Relaxed crystal structures

Sn3Ge2 (I-4), relaxed in r2SCAN:
{"group": "I-4", "cell": {"a": 9.824, "c": 6.221}, "sites": [["Sn", "2a", 0, 0, 0], ["Sn", "2c", 0, 0.5, 0.25], ["Sn", "8g", 0.1045, 0.2078, 0.7352], ["Ge", "8g", 0.1001, 0.6964, 0.5007]]}

Sn3Ge2 (R-3m), relaxed in r2SCAN:
{"group": "R-3m", "cell": {"a": 4.396, "c": 53.985}, "sites": [["Sn", "6c", 0, 0, 0.0264], ["Ge", "6c", 0, 0, 0.3757], ["Ge", "6c", 0, 0, 0.4214], ["Sn", "6c", 0, 0, 0.7707], ["Sn", "6c", 0, 0, 0.8232]]}

Sn3Ge2 (P-3), relaxed in r2SCAN:
{"group": "P-3", "cell": {"a": 8.003, "c": 43.574}, "sites": [["Ge", "2c", 0, 0, 0.028], ["Ge", "6g", 0.4968, -0.0003, 0.0283], ["Ge", "2d", "1/3", "2/3", 0.0477], ["Ge", "6g", 0.8392, 0.6683, 0.0471], ["Ge", "2d", "1/3", "2/3", 0.1044], ["Ge", "6g", 0.8451, 0.6692, 0.1036], ["Ge", "2d", "1/3", "2/3", 0.8794], ["Ge", "6g", 0.1521, 0.334, 0.1241], ["Sn", "6g", 0.034, 0.3348, 0.1828], ["Sn", "2c", 0, 0, 0.2103], ["Sn", "2d", "1/3", "2/3", 0.211], ["Sn", "2d", "1/3", "2/3", 0.8177], ["Sn", "2c", 0, 0, 0.275], ["Sn", "2d", "1/3", "2/3", 0.2755], ["Sn", "2d", "1/3", "2/3", 0.7392], ["Sn", "6g", 0.6672, 0.0173, 0.2924], ["Sn", "6g", 0.6669, 0.0042, 0.3578], ["Sn", "6g", 0.3307, -0.0029, 0.38], ["Sn", "6g", 0.3323, -0.0015, 0.4453], ["Sn", "2c", 0, 0, 0.4674], ["Sn", "2d", "1/3", "2/3", 0.4678], ["Sn", "2d", "1/3", "2/3", 0.5332]]}

Sn3Ge2 (I41/amd), relaxed in r2SCAN:
{"group": "I4_1/amd", "origin": 1, "cell": {"a": 4.393, "c": 31.174}, "sites": [["Sn", "4a", 0, 0, 0], ["Ge", "8e", 0, 0, 0.2013], ["Sn", "8e", 0, 0, 0.4028]]}

Sn12Ge5 (Fd-3m), no spin, relaxed in r2SCAN:
{"group": "Fd-3m", "origin": 2, "cell": {"a": 16.978}, "sites": [["Ge", "8a", 0.125, 0.125, 0.125], ["Ge", "32e", 0.211, 0.211, 0.211], ["Sn", "96g", 0.1833, 0.1833, 0.3631]]}

Sn3Ge2 (P-1), relaxed in r2SCAN:
{"group": "P-1", "cell": {"a": 7.615, "b": 7.618, "c": 12.435, "alpha": 65.86, "beta": 114.06, "gamma": 99.57}, "sites": [["Sn", "2i", 0.049, 0.1609, 0.038], ["Sn", "2i", 0.6544, 0.96, 0.2399], ["Sn", "2i", 0.2382, 0.7647, 0.4291], ["Sn", "2i", 0.8733, 0.5592, 0.6413], ["Sn", "2i", 0.4505, 0.3472, 0.8497], ["Sn", "2i", 0.5537, 0.6596, 0.6645], ["Ge", "2i", 0.3473, 0.0513, 0.2579], ["Ge", "2i", 0.953, 0.8645, 0.4632], ["Ge", "2i", 0.1567, 0.46, 0.8694], ["Ge", "2i", 0.7548, 0.2581, 0.068]]}

Sn3Ge2 (C2), relaxed in r2SCAN:
{"group": "C2", "cell": {"a": 21.904, "b": 7.581, "c": 7.232, "beta": 90}, "sites": [["Sn", "4c", 0.0009, 0.3295, 0.3011], ["Sn", "4c", 0.1983, 0.35, 0.3047], ["Sn", "4c", 0.401, 0.328, 0.3031], ["Sn", "4c", 0.594, 0.3274, 0.3023], ["Sn", "4c", 0.8062, 0.3333, 0.304], ["Sn", "4c", 0.1997, 0.0003, 0.1707], ["Ge", "4c", -0.0022, 0, 0.1722], ["Ge", "4c", 0.4034, -0.0005, 0.1722], ["Ge", "4c", 0.598, 0.0006, 0.172], ["Ge", "4c", 0.8015, 0.0002, 0.1958]]}
